Relaxed point defects in SrLa3MgAlO8 (Amm2)

Each is one defect in a periodic cell, named by the atoms that it adds and removes. Nearby atoms may have rearranged, and its site needn't be the most stable one. Unless it was free, the lattice is the bulk crystal's, which may come from another functional.

One interstitial La atom (Al6La19Mg6O48Sr6, charge +3), loosely relaxed in r2SCAN:
85
Lattice="-10.7913 0 0 -5.3956 8.122 -6.3004 -5.3956 -8.122 -6.3004" pbc="T T T"
Mg -13.501 -0.065 -10.884
O -17.538 -1.445 -10.795
O -14.947 1.303 -10.829
O -17.518 1.403 -10.783
O -14.892 -1.468 -10.73
O -12.126 -1.436 -10.716
Mg -18.896 0.045 -10.741
O -12.13 1.423 -10.674
O -9.492 1.436 -10.699
O -9.554 -1.333 -10.649
La -16.259 -0.106 -9.081
La -13.839 2.379 -9.135
La -8.033 -2.751 -8.963
La -13.532 -2.717 -9.003
La -10.809 -0.016 -8.999
La -7.982 2.708 -9.011
O -16.317 -2.858 -8.806
O -10.763 -2.684 -8.682
O -16.223 2.647 -8.731
O -13.557 -0.069 -8.608
O -7.984 -0.074 -8.558
O -10.571 2.512 -8.548
Sr -12.14 4.081 -7.614
O -13.526 -2.741 -6.692
O -13.594 2.436 -6.747
O -10.493 5.504 -6.678
O -10.744 -5.455 -6.612
O -16.261 -5.361 -6.581
O -7.982 -2.794 -6.609
O -16.181 -0.032 -6.57
O -10.704 0.02 -6.565
O -8.064 2.708 -6.613
O -16.226 5.43 -6.603
Sr -16.162 -2.752 -6.275
Sr -10.727 -2.72 -6.257
Sr -10.782 8.092 -6.293
Sr -5.461 -8.034 -6.232
La -13.554 -5.439 -6.206
La -8.003 -5.409 -6.238
La -7.949 -0.141 -6.182
La -13.462 -0.003 -6.239
Sr -5.395 2.704 -6.242
La -7.996 5.401 -6.219
La -10.42 2.412 -6.104
La -13.875 5.75 -6.083
O -12.076 4.106 -4.968
Al -10.82 -5.447 -4.671
Mg -13.396 -2.717 -4.638
Mg -13.444 2.736 -4.648
Al -10.797 5.376 -4.639
O -9.441 -4.204 -4.477
O -12.078 -4.139 -4.523
O -12.05 -1.299 -4.469
O -9.413 -1.342 -4.456
O -3.96 -1.24 -4.523
Al -5.33 0.044 -4.531
O -11.986 1.335 -4.475
O -9.482 4.035 -4.472
O -4.069 -4.095 -4.399
Mg -8.034 -2.763 -4.388
O -6.612 -1.329 -4.428
Al -10.725 -0.066 -4.409
O -9.364 1.222 -4.441
O -6.65 1.286 -4.426
O -4.013 1.328 -4.438
Mg -8 2.684 -4.394
O -4.055 4.168 -4.413
O -6.681 4.096 -4.342
Al -5.434 5.409 -4.26
Al -5.392 -5.402 -4.22
O -6.672 -4.124 -3.956
La -5.01 -2.411 -2.867
La -10.793 -2.73 -2.757
La -8.074 -0.029 -2.679
La -2.565 0.08 -2.726
La -10.761 2.731 -2.671
La -5.323 2.66 -2.721
O -5.285 0.006 -2.468
O -10.759 0.018 -2.449
O -2.593 -2.682 -2.314
O -8.157 2.649 -2.255
O -2.565 2.774 -2.315
O -8.325 -2.513 -2.183
O -2.636 0.067 -0.381
O -8.184 0.02 -0.31

One interstitial Mg atom (Al6La18Mg7O48Sr6, charge +2), loosely relaxed in r2SCAN:
85
Lattice="-10.7913 0 0 -5.3956 8.122 -6.3004 -5.3956 -8.122 -6.3004" pbc="T T T"
O -20.251 1.438 -11.341
Mg -18.921 0.048 -10.952
O -17.544 -1.367 -10.766
O -14.914 -1.406 -10.785
O -9.543 -1.393 -10.786
Mg -13.539 -0.016 -10.781
O -12.077 1.348 -10.758
O -12.196 -1.498 -10.676
O -14.869 1.405 -10.734
O -17.497 1.481 -10.732
La -16.198 -0.014 -9.05
La -13.565 -2.681 -9.021
La -8.138 -2.681 -9.043
La -10.787 -0.012 -9.026
La -13.43 2.697 -9.029
La -8.133 2.71 -9
O -10.605 2.537 -8.851
O -16.198 -2.672 -8.778
O -10.701 -2.704 -8.738
O -16.088 2.73 -8.727
O -13.554 -0.055 -8.588
O -8.245 0.13 -8.643
Mg -14.911 -6.793 -7.136
O -16.369 -5.404 -6.716
O -10.778 -5.365 -6.653
O -8.077 -2.59 -6.695
O -13.405 2.647 -6.71
O -8.06 2.806 -6.684
O -13.334 -2.671 -6.635
O -16.273 0.003 -6.615
O -10.878 -0.042 -6.622
O -16.342 5.358 -6.62
O -10.828 5.404 -6.606
Sr -10.789 -8.099 -6.284
Sr -16.179 -2.716 -6.296
Sr -10.684 -2.632 -6.27
La -8.094 -0.018 -6.262
Sr -10.79 2.684 -6.323
Sr -5.402 2.721 -6.289
La -8.105 -5.451 -6.246
La -13.427 -0.003 -6.238
La -8.173 5.33 -6.244
La -13.489 5.447 -6.249
Sr -5.741 7.779 -6.154
La -13.114 -5.067 -6.133
Al -5.354 -5.449 -4.626
Mg -8.048 -2.729 -4.568
Al -5.373 0 -4.595
O -9.46 1.288 -4.581
Mg -13.5 2.714 -4.622
Mg -8.111 2.687 -4.568
O -6.655 -4.15 -4.464
O -9.413 -4.13 -4.476
O -4.02 -4.124 -4.515
O -6.661 -1.329 -4.485
O -4.049 -1.276 -4.531
O -6.706 1.291 -4.465
O -4.071 1.301 -4.519
O -9.503 4.114 -4.469
O -4.097 4.117 -4.519
O -12.149 4.156 -4.502
Al -10.828 5.447 -4.533
Mg -13.452 -2.639 -4.422
O -9.452 -1.288 -4.416
Al -10.754 0.037 -4.408
O -12.089 1.315 -4.414
Al -5.426 5.367 -4.37
Al -10.72 -5.401 -4.319
O -11.994 -4.019 -4.338
O -6.74 4.062 -4.284
O -12.048 -1.248 -4.236
La -10.901 2.821 -2.864
La -5.355 -2.704 -2.784
La -7.971 -0.071 -2.826
La -5.318 2.677 -2.787
La -10.692 -2.718 -2.717
La -2.773 0.039 -2.721
O -5.333 -0.017 -2.477
O -8.079 -2.763 -2.307
O -2.857 -2.704 -2.284
O -10.559 0.241 -2.269
O -2.795 2.738 -2.321
O -8.381 2.507 -2.079
O -8.095 -0.117 -0.471
O -2.746 0.012 -0.367

One interstitial Al atom (Al7La18Mg6O48Sr6, charge +3), relaxed in r2SCAN:
85
Lattice="-10.7913 0 0 -5.3956 8.122 -6.3004 -5.3956 -8.122 -6.3004" pbc="T T T"
O -20.267 1.443 -11.479
Mg -18.929 0.061 -10.96
O -17.56 -1.363 -10.826
O -14.927 -1.407 -10.785
O -9.557 -1.389 -10.776
Mg -13.548 -0.021 -10.761
O -12.063 1.331 -10.751
O -14.87 1.401 -10.742
O -17.506 1.504 -10.734
O -12.217 -1.526 -10.619
La -8.111 -2.689 -9.051
La -16.214 -0.017 -9.075
La -13.608 -2.683 -9.021
La -10.799 -0.047 -9.001
La -13.438 2.695 -9.032
La -8.091 2.729 -8.973
O -10.562 2.48 -8.882
O -16.233 -2.654 -8.792
O -10.667 -2.701 -8.714
O -8.23 0.128 -8.661
O -16.08 2.717 -8.721
O -13.579 -0.043 -8.589
Al -14.939 -6.748 -7.065
O -16.311 -5.441 -6.745
O -10.741 -5.36 -6.667
O -8.056 -2.597 -6.696
O -13.43 2.693 -6.722
O -8.052 2.825 -6.684
O -13.342 -2.644 -6.628
O -10.879 -0.068 -6.596
O -16.255 0 -6.621
O -16.346 5.336 -6.626
O -10.804 5.395 -6.619
Sr -10.802 2.724 -6.355
Sr -10.791 -8.088 -6.297
Sr -16.169 -2.746 -6.294
Sr -10.652 -2.684 -6.281
La -13.529 -0.019 -6.254
La -8.007 -0.042 -6.283
Sr -5.398 2.734 -6.29
La -8.183 5.355 -6.253
La -8.081 -5.475 -6.242
La -13.52 5.429 -6.244
La -13.051 -5.021 -6.116
Sr -5.774 7.726 -6.109
Al -10.776 0.017 -4.721
Al -5.339 -5.457 -4.572
Mg -8.037 -2.733 -4.568
O -9.476 1.279 -4.583
Mg -13.499 2.709 -4.641
Mg -8.113 2.684 -4.646
Al -10.839 5.445 -4.555
O -6.636 -4.16 -4.465
O -9.39 -4.14 -4.466
O -3.985 -4.149 -4.494
O -9.464 -1.279 -4.451
O -6.663 -1.33 -4.493
O -4.052 -1.281 -4.521
Al -5.381 -0.002 -4.537
O -12.09 1.295 -4.471
O -6.72 1.29 -4.454
O -4.075 1.299 -4.522
O -9.503 4.107 -4.466
O -4.101 4.114 -4.506
O -12.159 4.158 -4.533
Mg -13.439 -2.626 -4.407
Al -10.703 -5.399 -4.294
O -11.964 -3.999 -4.314
Al -5.436 5.349 -4.311
O -12.028 -1.227 -4.222
O -6.75 4.038 -4.216
La -10.913 2.774 -2.911
La -5.354 -2.672 -2.787
La -8.038 -0.056 -2.845
La -5.284 2.663 -2.79
La -10.684 -2.704 -2.728
La -2.748 0.039 -2.726
O -5.336 -0.018 -2.491
O -8.088 -2.715 -2.306
O -2.84 -2.683 -2.284
O -2.759 2.704 -2.329
O -10.471 0.386 -1.983
O -8.533 2.424 -1.918
O -8.167 0.037 -0.483
O -2.759 -0.002 -0.364

O in place of one Sr atom (Al6La18Mg6O49Sr5, charge -2), loosely relaxed in r2SCAN:
84
Lattice="-10.7913 0 0 -5.3956 8.122 -6.3004 -5.3956 -8.122 -6.3004" pbc="T T T"
Mg -18.932 0.001 -10.946
Mg -13.45 -0.003 -10.95
O -17.505 -1.404 -10.77
O -17.515 1.408 -10.805
O -14.867 1.397 -10.753
O -12.13 -1.453 -10.732
O -14.866 -1.407 -10.748
O -9.458 -1.449 -10.685
O -12.136 1.459 -10.735
O -9.454 1.461 -10.705
La -10.807 0.011 -9.195
La -16.199 -0.007 -9.104
La -13.483 -2.689 -9.023
La -8.077 -2.691 -9.026
La -13.485 2.671 -9.022
La -8.068 2.668 -9.021
O -16.211 -2.691 -8.757
O -10.826 -2.755 -8.729
O -16.213 2.705 -8.745
O -10.834 2.734 -8.721
O -13.455 -0.024 -8.571
O -8.04 0.011 -8.572
O -13.564 -2.77 -6.674
O -8.062 -2.715 -6.679
O -16.136 -0.004 -6.681
O -13.514 2.583 -6.66
O -8.112 2.638 -6.668
O -10.75 -5.414 -6.589
O -10.733 0.062 -6.605
O -16.155 5.228 -6.567
O -10.752 5.411 -6.597
O -16.161 -5.141 -6.505
Sr -10.79 -2.721 -6.284
Sr -5.397 -2.636 -6.255
Sr -10.794 2.705 -6.275
Sr -10.801 8.114 -6.297
La -13.6 -5.394 -6.227
La -8.003 -5.431 -6.23
La -13.558 0.021 -6.217
La -8.049 0.008 -6.227
Sr -5.396 2.655 -6.247
La -13.574 5.484 -6.223
La -8.026 5.47 -6.225
Al -10.786 -0.02 -4.653
Al -10.79 -5.434 -4.587
O -12.122 -1.29 -4.611
O -9.471 -1.31 -4.553
Al -10.791 5.427 -4.552
Al -5.398 -5.391 -4.508
O -12.11 -4.134 -4.502
O -9.465 -4.144 -4.481
Mg -13.48 -2.696 -4.529
Mg -8.103 -2.705 -4.548
O -6.711 1.29 -4.452
Mg -13.477 2.699 -4.524
Mg -8.104 2.697 -4.535
O -12.116 4.135 -4.513
O -9.465 4.131 -4.475
Al -5.398 5.403 -4.519
O -6.715 -4.083 -4.401
O -6.715 -1.29 -4.418
O -4.088 -1.293 -4.371
O -12.074 1.292 -4.398
O -9.493 1.285 -4.383
O -4.076 1.289 -4.38
O -6.716 4.094 -4.448
O -4.081 4.093 -4.42
O -4.076 -4.082 -4.346
Al -5.399 0.004 -4.289
La -10.788 -2.861 -2.715
La -5.414 -2.733 -2.73
La -8.195 0.004 -2.657
La -5.404 2.736 -2.723
La -10.792 2.845 -2.71
O -10.788 -0.407 -2.582
La -2.543 0.005 -2.646
O -5.467 0.023 -2.416
O -8.153 -2.734 -2.276
O -2.557 -2.701 -2.274
O -8.074 2.721 -2.266
O -2.665 2.763 -2.266
O -10.871 0.718 -1.645
O -7.941 -0.132 -0.395
O -2.902 -0.074 -0.397

O in place of one Sr atom (Al6La18Mg6O49Sr5, charge -1, atomic moments summing to 0.9 μB), loosely relaxed in r2SCAN:
84
Lattice="-10.7913 0 0 -5.3956 8.122 -6.3004 -5.3956 -8.122 -6.3004" pbc="T T T"
Mg -13.453 0.002 -10.956
Mg -18.925 0.002 -10.946
O -17.508 -1.408 -10.781
O -14.868 -1.406 -10.754
O -17.511 1.409 -10.8
O -14.864 1.407 -10.772
O -12.13 1.458 -10.754
O -12.126 -1.448 -10.739
O -9.459 -1.449 -10.71
O -9.459 1.456 -10.723
La -10.804 0.004 -9.236
La -16.198 0 -9.125
La -13.474 -2.68 -9.032
La -8.09 -2.682 -9.031
La -13.476 2.679 -9.03
La -8.087 2.676 -9.032
O -16.21 -2.721 -8.765
O -16.212 2.721 -8.766
O -10.82 -2.763 -8.741
O -10.822 2.755 -8.742
O -13.473 0.003 -8.593
O -8.044 0 -8.591
O -13.508 -2.618 -6.667
O -8.111 -2.632 -6.67
O -16.152 -0.001 -6.689
O -13.492 2.567 -6.667
O -8.125 2.574 -6.67
O -10.751 -5.404 -6.601
O -16.154 -5.157 -6.55
O -10.763 0.019 -6.6
O -16.158 5.203 -6.567
O -10.758 5.408 -6.599
Sr -10.794 -2.721 -6.296
Sr -5.398 -2.643 -6.263
La -13.577 0.005 -6.253
La -8.014 0.007 -6.252
Sr -10.795 2.724 -6.294
Sr -5.395 2.656 -6.261
La -13.577 -5.433 -6.23
La -8.026 -5.424 -6.234
La -13.57 5.477 -6.24
La -8.03 5.474 -6.237
Al -10.788 0 -4.753
Al -10.791 -5.43 -4.592
Al -5.398 -5.39 -4.551
Al -10.791 5.428 -4.578
O -12.112 -4.127 -4.525
O -9.473 -4.126 -4.49
Mg -13.474 -2.69 -4.532
Mg -8.11 -2.689 -4.535
Mg -13.474 2.693 -4.536
Mg -8.11 2.692 -4.54
O -12.113 4.128 -4.518
O -9.473 4.125 -4.488
O -6.72 4.095 -4.466
Al -5.398 5.399 -4.549
O -6.72 -4.086 -4.448
O -4.075 -4.085 -4.413
O -12.074 -1.272 -4.412
O -9.51 -1.275 -4.396
O -6.712 -1.286 -4.432
O -4.081 -1.288 -4.393
O -12.064 1.271 -4.356
O -6.712 1.292 -4.443
O -4.08 1.292 -4.406
O -4.075 4.093 -4.434
Al -5.399 0.004 -4.317
O -9.517 1.273 -4.337
La -10.796 -2.881 -2.743
La -5.411 -2.76 -2.74
La -8.116 -0.003 -2.673
La -2.661 -0.001 -2.674
La -5.409 2.761 -2.738
La -10.797 2.886 -2.738
O -5.429 0.016 -2.434
O -8.106 -2.751 -2.28
O -2.631 -2.764 -2.28
O -8.084 2.755 -2.269
O -2.659 2.76 -2.272
O -10.801 -0.596 -1.879
O -10.798 0.703 -1.604
O -7.933 -0.064 -0.402
O -2.886 -0.067 -0.41
Sr -5.401 -0.002 -0.005

O in place of one Sr atom (Al6La18Mg6O49Sr5, charge +1, atomic moments summing to 0.9 μB), loosely relaxed in r2SCAN:
84
Lattice="-10.7913 0 0 -5.3956 8.122 -6.3004 -5.3956 -8.122 -6.3004" pbc="T T T"
Mg -18.919 -0.004 -10.891
Mg -13.458 -0.006 -10.898
O -17.497 -1.42 -10.772
O -14.877 -1.421 -10.771
O -17.499 1.409 -10.765
O -14.879 1.405 -10.76
O -12.133 -1.464 -10.743
O -9.452 -1.463 -10.74
O -12.125 1.429 -10.599
O -9.461 1.431 -10.593
La -10.799 -0.12 -9.221
La -16.191 -0.041 -9.102
La -13.495 -2.716 -9.03
La -8.087 -2.711 -9.029
La -13.516 2.688 -9.008
La -8.066 2.694 -9.01
O -10.792 -2.789 -8.762
O -16.188 2.74 -8.777
O -10.804 2.952 -8.759
O -16.188 -2.841 -8.722
O -13.574 -0.06 -8.601
O -8.009 -0.048 -8.603
O -16.094 -7.355 -6.827
O -16.177 -5.953 -6.714
O -13.437 -2.586 -6.672
O -8.159 -2.566 -6.676
O -13.485 2.559 -6.695
O -8.107 2.565 -6.698
O -10.793 -5.403 -6.607
O -16.186 -0.019 -6.609
O -10.794 -0.043 -6.596
O -16.183 5.28 -6.62
O -10.788 5.463 -6.622
Sr -10.795 2.715 -6.366
Sr -10.794 -8.105 -6.304
Sr -10.794 -2.734 -6.307
Sr -5.4 -2.614 -6.26
La -13.553 -0.023 -6.292
La -8.029 -0.032 -6.292
Sr -5.398 2.661 -6.301
La -13.548 5.491 -6.25
La -8.027 5.488 -6.251
La -13.41 -5.473 -6.207
La -8.173 -5.495 -6.21
Al -10.793 -0.009 -4.754
O -6.697 -4.168 -4.689
O -4.097 -4.162 -4.668
Al -10.791 5.429 -4.668
Mg -8.097 -2.706 -4.557
Mg -13.487 2.691 -4.61
Mg -8.098 2.69 -4.616
O -12.109 4.119 -4.588
O -9.475 4.118 -4.584
Al -5.397 5.398 -4.606
Al -10.792 -5.418 -4.472
O -12.104 -4.112 -4.475
O -9.477 -4.116 -4.478
Mg -13.486 -2.704 -4.549
O -6.715 4.086 -4.504
O -4.076 4.091 -4.508
O -6.712 -1.3 -4.443
O -4.08 -1.298 -4.447
Al -5.396 0.004 -4.43
O -12.07 1.279 -4.402
O -9.514 1.278 -4.408
O -6.714 1.294 -4.439
O -4.081 1.296 -4.436
Al -5.398 -5.431 -4.307
O -12.067 -1.26 -4.285
O -9.518 -1.261 -4.284
La -10.795 2.84 -2.958
La -5.395 2.785 -2.791
La -10.789 -2.799 -2.744
La -5.397 -2.689 -2.727
La -8.034 0.038 -2.723
La -2.761 0.043 -2.715
O -5.397 -0.012 -2.47
O -8.049 -2.782 -2.302
O -2.741 -2.767 -2.302
O -8.141 2.734 -2.271
O -2.654 2.751 -2.273
O -10.791 0.382 -1.829
O -7.934 0.03 -0.396
O -2.863 0.04 -0.4

O in place of one La atom (Al6La17Mg6O49Sr6, charge -1, atomic moments summing to 1.8 μB), loosely relaxed in r2SCAN:
84
Lattice="-10.7913 0 0 -5.3956 8.122 -6.3004 -5.3956 -8.122 -6.3004" pbc="T T T"
Sr -16.182 0.004 -12.596
Sr -10.788 0.005 -12.501
O -17.514 1.417 -10.858
O -12.132 -1.481 -10.847
O -9.444 -1.48 -10.811
O -17.51 -1.401 -10.844
O -14.857 -1.408 -10.829
Mg -18.936 0.007 -10.777
Mg -13.433 0.004 -10.77
O -14.863 1.414 -10.824
O -12.133 1.487 -10.837
O -9.449 1.49 -10.814
La -8.083 -2.662 -9.052
La -16.184 0.005 -9.1
La -13.463 -2.658 -9.042
La -13.477 2.67 -9.044
La -8.069 2.655 -9.046
O -10.814 -2.99 -8.783
O -16.221 -2.706 -8.815
O -16.215 2.716 -8.81
O -10.851 2.977 -8.764
O -13.803 0 -8.615
O -7.794 0.034 -8.602
O -11.293 -0.396 -7.564
O -16.126 -5.398 -6.808
O -16.134 5.4 -6.786
O -13.547 -2.748 -6.725
O -8.112 -2.618 -6.725
O -13.507 2.628 -6.721
O -8.099 2.701 -6.72
O -10.748 -5.415 -6.633
O -16.164 -0.001 -6.573
O -10.545 0.152 -6.568
O -10.741 5.428 -6.636
La -13.549 -5.408 -6.284
La -8.064 -5.443 -6.27
Sr -16.182 -2.747 -6.318
Sr -10.794 -2.75 -6.339
La -13.594 0.005 -6.295
La -7.952 0.001 -6.29
Sr -16.18 2.747 -6.315
Sr -10.779 2.773 -6.333
La -13.535 5.447 -6.273
La -8.059 5.432 -6.272
Al -10.79 -5.42 -4.564
O -6.705 -4.114 -4.578
Mg -13.481 -2.706 -4.584
Mg -8.094 -2.705 -4.582
O -12.094 -1.277 -4.6
Mg -13.479 2.71 -4.583
Mg -8.091 2.709 -4.573
O -12.109 4.134 -4.55
O -6.703 4.116 -4.559
O -12.108 -4.12 -4.531
O -9.468 -4.12 -4.508
O -4.084 -4.111 -4.491
O -9.475 -1.287 -4.483
O -6.704 -1.297 -4.486
O -4.07 -1.294 -4.482
Al -5.386 0.001 -4.483
O -12.093 1.293 -4.523
O -9.475 1.288 -4.485
O -6.705 1.296 -4.507
O -4.072 1.299 -4.462
O -9.464 4.129 -4.492
O -4.079 4.114 -4.535
Al -10.788 5.431 -4.55
Al -10.79 0 -4.367
Al -5.393 5.424 -4.356
Al -5.4 -5.421 -4.321
La -10.797 -2.744 -2.803
La -5.404 -2.699 -2.763
La -5.4 2.702 -2.763
La -10.798 2.754 -2.812
La -8.083 0.007 -2.741
La -2.675 -0.004 -2.74
O -10.841 -0.024 -2.475
O -5.416 -0.002 -2.48
O -8.056 -2.718 -2.339
O -2.64 -2.659 -2.345
O -8.045 2.682 -2.344
O -2.659 2.728 -2.339
O -8.145 -0.025 -0.425
O -2.679 0.035 -0.424

O in place of one La atom (Al6La17Mg6O49Sr6, charge -3), loosely relaxed in r2SCAN:
84
Lattice="-10.7913 0 0 -5.3956 8.122 -6.3004 -5.3956 -8.122 -6.3004" pbc="T T T"
Sr -10.786 0.001 -12.473
O -12.15 -1.497 -10.906
O -17.504 -1.415 -10.869
O -17.505 1.417 -10.88
O -12.15 1.496 -10.898
O -9.425 1.502 -10.853
O -9.427 -1.5 -10.843
O -14.866 -1.419 -10.84
Mg -18.941 0 -10.831
Mg -13.432 -0.001 -10.804
O -14.866 1.418 -10.825
La -13.434 -2.633 -9.069
La -8.1 -2.641 -9.091
La -16.185 0 -9.139
La -13.432 2.65 -9.069
La -8.099 2.638 -9.088
O -10.849 -2.975 -8.816
O -16.25 -2.717 -8.818
O -16.255 2.717 -8.818
O -10.852 2.97 -8.817
O -13.828 -0.022 -8.656
O -7.795 0.015 -8.64
O -11.461 -0.016 -7.307
O -16.097 -5.369 -6.763
O -16.099 5.372 -6.766
O -13.546 -2.691 -6.731
O -8.145 -2.581 -6.73
O -8.145 2.601 -6.729
O -13.547 2.664 -6.734
O -10.715 -5.41 -6.635
O -16.189 0 -6.608
O -10.719 5.409 -6.637
Sr -10.799 -2.57 -6.388
Sr -10.8 2.574 -6.386
La -13.53 -5.384 -6.272
La -8.089 -5.423 -6.264
Sr -16.18 -2.723 -6.318
La -13.612 0.005 -6.306
O -10.371 0.001 -6.315
La -7.94 0 -6.314
Sr -16.179 2.725 -6.319
La -13.532 5.395 -6.274
La -8.09 5.409 -6.26
Al -10.788 -5.407 -4.588
O -12.106 -4.111 -4.568
O -6.703 -4.095 -4.619
Mg -13.48 -2.695 -4.581
Mg -8.092 -2.703 -4.562
Mg -13.48 2.697 -4.585
Mg -8.091 2.703 -4.559
O -12.106 4.113 -4.572
O -6.702 4.094 -4.61
Al -10.788 5.407 -4.588
O -9.465 -4.116 -4.5
O -4.081 -4.083 -4.507
O -12.087 -1.292 -4.542
O -6.699 -1.296 -4.49
O -4.078 -1.296 -4.453
O -12.088 1.293 -4.542
O -6.698 1.297 -4.498
O -9.465 4.115 -4.491
O -4.081 4.084 -4.514
Al -5.393 -5.419 -4.422
Al -10.772 0.001 -4.368
Al -5.386 0 -4.443
O -4.079 1.298 -4.447
Al -5.393 5.419 -4.419
O -9.457 -1.308 -4.283
O -9.456 1.308 -4.295
La -10.807 -2.769 -2.802
La -5.403 -2.734 -2.775
La -5.403 2.727 -2.774
La -10.812 2.761 -2.801
La -8.057 0.007 -2.732
La -2.649 0.007 -2.746
O -5.435 -0.003 -2.472
O -10.939 0.004 -2.431
O -7.964 -2.785 -2.324
O -2.626 -2.704 -2.335
O -2.626 2.73 -2.337
O -7.966 2.758 -2.323
O -8.136 -0.024 -0.427
O -2.731 0.014 -0.429
Sr -5.385 0.001 -0.004

O in place of one La atom (Al6La17Mg6O49Sr6, charge -2, atomic moments summing to 0.9 μB), relaxed in r2SCAN:
84
Lattice="-10.7913 0 0 -5.3956 8.122 -6.3004 -5.3956 -8.122 -6.3004" pbc="T T T"
Sr -10.789 0.002 -12.451
O -12.145 -1.494 -10.855
O -12.147 1.497 -10.856
O -9.432 -1.494 -10.832
O -17.506 -1.402 -10.843
O -14.863 -1.407 -10.822
Mg -18.947 0.006 -10.783
Mg -13.427 0.003 -10.779
O -17.508 1.414 -10.846
O -14.866 1.414 -10.828
O -9.435 1.502 -10.835
La -13.458 -2.655 -9.06
La -8.098 -2.652 -9.069
La -16.185 0.006 -9.119
La -13.468 2.659 -9.062
La -8.089 2.652 -9.067
O -10.809 -2.979 -8.778
O -16.216 -2.711 -8.816
O -16.207 2.719 -8.811
O -10.838 2.964 -8.764
O -13.801 0.014 -8.617
O -7.8 0.02 -8.606
O -11.302 -0.383 -7.565
O -16.139 -5.374 -6.794
O -16.144 5.374 -6.778
O -13.542 -2.715 -6.727
O -8.116 -2.614 -6.728
O -13.5 2.626 -6.724
O -8.1 2.671 -6.724
O -10.757 -5.415 -6.632
O -16.164 -0.001 -6.582
O -10.536 0.144 -6.57
O -10.746 5.423 -6.635
Sr -10.788 -8.119 -6.298
La -13.552 -5.414 -6.262
La -8.047 -5.435 -6.253
Sr -10.797 -2.752 -6.338
Sr -16.182 -2.746 -6.315
La -13.598 0.001 -6.289
La -7.944 0.006 -6.289
Sr -16.181 2.744 -6.313
Sr -10.779 2.772 -6.335
La -13.546 5.445 -6.259
La -8.045 5.439 -6.253
Al -10.79 -5.419 -4.568
O -6.701 -4.091 -4.557
Mg -13.482 -2.699 -4.579
Mg -8.094 -2.698 -4.579
O -12.089 -1.278 -4.596
Mg -13.479 2.702 -4.579
Mg -8.092 2.704 -4.572
Al -10.788 5.43 -4.557
O -12.112 -4.12 -4.533
O -9.465 -4.12 -4.512
O -4.089 -4.087 -4.485
O -9.48 -1.286 -4.487
O -6.703 -1.294 -4.488
O -4.072 -1.291 -4.476
Al -5.386 0.001 -4.473
O -12.088 1.293 -4.53
O -9.478 1.289 -4.484
O -6.702 1.296 -4.5
O -4.074 1.296 -4.463
O -12.112 4.131 -4.547
O -9.462 4.129 -4.5
O -6.698 4.094 -4.546
O -4.082 4.091 -4.522
Al -10.79 0.001 -4.363
Al -5.393 5.425 -4.358
Al -5.398 -5.424 -4.335
La -10.794 -2.752 -2.8
La -5.405 -2.703 -2.779
La -5.395 2.707 -2.776
La -10.797 2.763 -2.806
La -8.086 0.002 -2.745
La -2.672 0.001 -2.743
O -10.839 -0.02 -2.47
O -5.413 0.002 -2.479
O -8.067 -2.704 -2.336
O -2.632 -2.662 -2.339
O -8.059 2.687 -2.34
O -2.649 2.711 -2.334
O -8.13 -0.012 -0.429
O -2.693 0.017 -0.426

O in place of one La atom (Al6La17Mg6O49Sr6, charge -4, atomic moments summing to 0.9 μB), loosely relaxed in r2SCAN:
84
Lattice="-10.7913 0 0 -5.3956 8.122 -6.3004 -5.3956 -8.122 -6.3004" pbc="T T T"
Sr -16.152 -0.008 -12.565
Sr -10.755 0.005 -12.475
O -12.121 -1.534 -10.944
O -9.401 -1.51 -10.887
O -14.836 -1.432 -10.877
O -12.126 1.491 -10.866
O -9.401 1.483 -10.896
O -17.472 -1.436 -10.796
Mg -18.907 -0.014 -10.781
Mg -13.387 -0.025 -10.792
O -17.473 1.398 -10.801
O -14.846 1.402 -10.711
La -13.335 -2.73 -9.079
La -8.202 -2.659 -9.096
La -8.103 2.652 -9.083
La -16.156 -0.035 -9.021
La -13.366 2.737 -9.026
O -10.757 -3.011 -8.8
O -16.026 -2.66 -8.774
O -16.382 2.917 -8.828
O -10.751 2.943 -8.828
O -13.467 -0.361 -8.723
O -7.863 -0.01 -8.639
O -14.563 1.178 -7.787
O -16.179 -5.396 -6.749
O -13.38 -2.638 -6.721
O -8.122 -2.639 -6.729
O -8.12 2.589 -6.732
O -13.167 3.049 -6.661
O -16.146 5.368 -6.677
O -10.779 5.406 -6.697
O -10.724 -5.474 -6.63
O -5.705 -0.172 -6.536
O -10.829 -0.026 -6.388
Sr -16.137 2.644 -6.379
La -13.444 -5.447 -6.256
Sr -16.174 -2.73 -6.327
Sr -10.754 -2.698 -6.332
La -13.288 -0.099 -6.309
La -8.13 -0.034 -6.319
Sr -10.732 2.673 -6.343
La -13.379 5.393 -6.274
La -8.113 5.404 -6.261
La -8.081 -5.459 -6.246
O -4.034 1.261 -4.656
O -12.09 -4.117 -4.622
O -6.668 -4.084 -4.587
O -4.052 -4.103 -4.58
Mg -13.458 -2.72 -4.583
Mg -8.073 -2.715 -4.564
O -4.051 -1.312 -4.556
Al -5.387 -0.032 -4.615
Mg -13.432 2.709 -4.608
Mg -8.057 2.675 -4.595
O -6.673 4.05 -4.612
O -4.051 4.059 -4.565
Al -5.361 5.376 -4.628
Al -10.778 -5.417 -4.492
Al -5.366 -5.426 -4.452
O -9.446 -4.133 -4.504
Al -10.761 -0.017 -4.475
O -6.682 1.275 -4.456
O -9.444 4.098 -4.528
O -9.449 -1.322 -4.438
O -6.697 -1.323 -4.366
O -12.08 1.299 -4.406
O -9.438 1.29 -4.434
Al -10.746 5.415 -4.396
O -12.078 -1.329 -4.338
O -12.056 4.122 -4.325
La -10.766 -2.738 -2.761
La -5.347 -2.708 -2.805
La -8.075 -0.015 -2.756
La -2.713 0.016 -2.762
La -10.744 2.678 -2.776
La -5.336 2.677 -2.815
O -5.254 0.023 -2.474
O -10.707 0.025 -2.422
O -2.733 -2.758 -2.333
O -8.098 -2.729 -2.338
O -2.781 2.643 -2.324
O -8.047 2.726 -2.331
O -8.008 0.042 -0.429
O -2.676 0.04 -0.418
